Relaxed point defects in Cu2SiSe3 (Imm2)

Each is one defect in a periodic cell, named by the atoms that it adds and removes. Nearby atoms may have rearranged, and its site needn't be the most stable one. Unless it was free, the lattice is the bulk crystal's, which may come from another functional.

One interstitial H atom (Cu16HSe24Si8, charge +1), relaxed in r2SCAN:
49
Lattice="7.7758 0 -5.5358 -7.7758 0 -5.5358 0 11.5474 0" pbc="T T T"
Si -0.025 11.372 -10.963
H -0.056 2.768 -10.607
Se -0.028 9.536 -9.69
Se -0.036 1.657 -9.528
Se -0.024 5.794 -9.503
Cu -1.963 9.626 -8.294
Cu 1.907 9.618 -8.301
Cu -2.05 1.857 -8.226
Cu 1.967 1.879 -8.248
Si -2 5.762 -8.081
Si 1.961 5.766 -8.082
Se 5.774 3.858 -6.958
Se -1.957 3.842 -6.894
Se 1.933 3.846 -6.895
Se -1.966 7.675 -6.897
Se 1.932 7.677 -6.894
Se 5.799 7.675 -6.931
Se -5.856 11.525 -6.824
Se -1.974 11.5 -6.792
Se 1.925 11.504 -6.799
Se 5.803 11.525 -6.836
Cu -3.891 3.858 -5.51
Cu -0.01 3.862 -5.52
Cu 3.877 3.862 -5.512
Cu -3.923 7.671 -5.541
Cu -0.018 7.686 -5.53
Cu 3.877 7.689 -5.527
Si -3.908 11.512 -5.325
Si -0.016 11.524 -5.332
Si 3.866 11.526 -5.331
Se -0.031 1.897 -4.154
Se -3.919 1.89 -4.147
Se 3.85 1.898 -4.142
Se -3.918 5.775 -4.063
Se -0.023 5.774 -4.07
Se 3.874 5.776 -4.064
Se -3.922 9.608 -4.133
Se -0.017 9.621 -4.132
Se 3.876 9.624 -4.131
Cu -1.97 1.874 -2.786
Cu 1.89 1.875 -2.773
Cu -1.973 9.628 -2.78
Cu 1.927 9.63 -2.766
Si -1.972 5.784 -2.621
Si 1.935 5.779 -2.619
Se 1.975 3.859 -1.412
Se 1.928 7.67 -1.394
Cu -0.021 4.388 -0.296
Cu -0.028 7.563 -0.053

One interstitial H atom (Cu16HSe24Si8, charge -1), loosely relaxed in r2SCAN:
49
Lattice="7.7758 0 -5.5358 -7.7758 0 -5.5358 0 11.5474 0" pbc="T T T"
Cu -0.062 3.757 -10.997
Cu -0.028 7.783 -11.019
Si -0.013 11.537 -10.845
Se 0.003 1.863 -9.599
Se -0.057 5.77 -9.587
Se -0.014 9.663 -9.601
Cu -1.972 1.904 -8.266
Cu 1.981 1.9 -8.277
Cu -1.995 9.624 -8.278
Cu 1.953 9.631 -8.268
Si 1.967 5.763 -8.219
Si -1.962 5.762 -8.127
Se 5.784 3.777 -6.902
Se -2.009 3.867 -6.895
Se 1.921 3.876 -6.941
Se 1.931 7.649 -6.943
Se -1.998 7.661 -6.901
Se 5.791 7.744 -6.898
Se -5.861 11.525 -6.795
Se -1.976 11.535 -6.805
Se 1.955 11.54 -6.806
Se 5.826 11.537 -6.805
Cu -0.024 3.834 -5.599
Cu -0.011 7.691 -5.605
Cu -3.97 3.943 -5.499
Cu 3.838 3.888 -5.528
Cu -3.952 7.593 -5.502
Cu 3.845 7.623 -5.526
Si -0.009 11.534 -5.358
Si -3.906 11.536 -5.325
Si 3.886 11.537 -5.335
Se -3.891 1.919 -4.166
Se 0.004 1.9 -4.171
Se 0.059 5.763 -4.162
Se -3.916 9.609 -4.161
Se -0.018 9.622 -4.168
Se 3.864 9.615 -4.154
Se 3.88 1.906 -4.144
Se -3.964 5.768 -3.993
Se 3.862 5.756 -4.013
Cu -1.939 1.863 -2.805
Cu 1.931 1.867 -2.762
Cu 1.915 9.639 -2.777
Cu -1.969 9.658 -2.8
Si 1.872 5.758 -2.568
Si -1.224 5.76 -2.155
Se 1.907 3.81 -1.381
H 0.075 5.764 -1.418
Se 1.926 7.709 -1.387

One interstitial H atom (Cu16HSe24Si8, atomic moments summing to 0.6 μB), loosely relaxed in r2SCAN:
49
Lattice="7.7758 0 -5.5358 -7.7758 0 -5.5358 0 11.5474 0" pbc="T T T"
H -0.014 2.758 -10.628
Se -0.043 9.595 -9.721
Se -0.017 1.6 -9.594
Se -0.025 5.786 -9.495
Cu 1.961 1.843 -8.268
Cu -2.012 1.857 -8.299
Cu -1.965 9.63 -8.306
Cu 1.883 9.622 -8.33
Si -1.992 5.756 -8.068
Si 1.951 5.755 -8.07
Se -1.957 3.821 -6.906
Se 1.915 3.822 -6.905
Se -5.804 3.872 -6.93
Se 5.768 3.86 -6.943
Se -1.965 7.677 -6.89
Se 1.932 7.68 -6.899
Se 5.811 7.678 -6.919
Se -5.625 11.537 -6.822
Se -1.883 11.516 -6.787
Se 1.834 11.495 -6.784
Se 5.582 11.527 -6.816
Cu -0.021 3.834 -5.5
Cu -3.886 3.855 -5.505
Cu 3.851 3.863 -5.519
Cu 7.746 7.602 -5.532
Cu -3.925 7.673 -5.536
Cu -0.011 7.694 -5.509
Cu 3.877 7.688 -5.526
Si -3.822 11.526 -5.369
Si 3.776 11.527 -5.366
Si -0.022 11.528 -5.292
Se -3.901 1.891 -4.151
Se 3.846 1.899 -4.161
Se -3.925 9.623 -4.152
Se -0.016 1.892 -4.087
Se -0.025 5.766 -4.057
Se 3.876 5.773 -4.05
Se -0.025 9.624 -4.082
Se 3.858 9.629 -4.139
Se -3.921 5.771 -4.047
Cu -2.01 9.644 -2.761
Cu -1.986 1.863 -2.749
Cu 1.943 1.89 -2.736
Cu 1.943 9.634 -2.736
Si -1.974 5.785 -2.601
Si 1.933 5.785 -2.604
Se 1.913 7.668 -1.374
Cu -0.023 4.397 -0.291
Si -0.023 11.361 -0.097
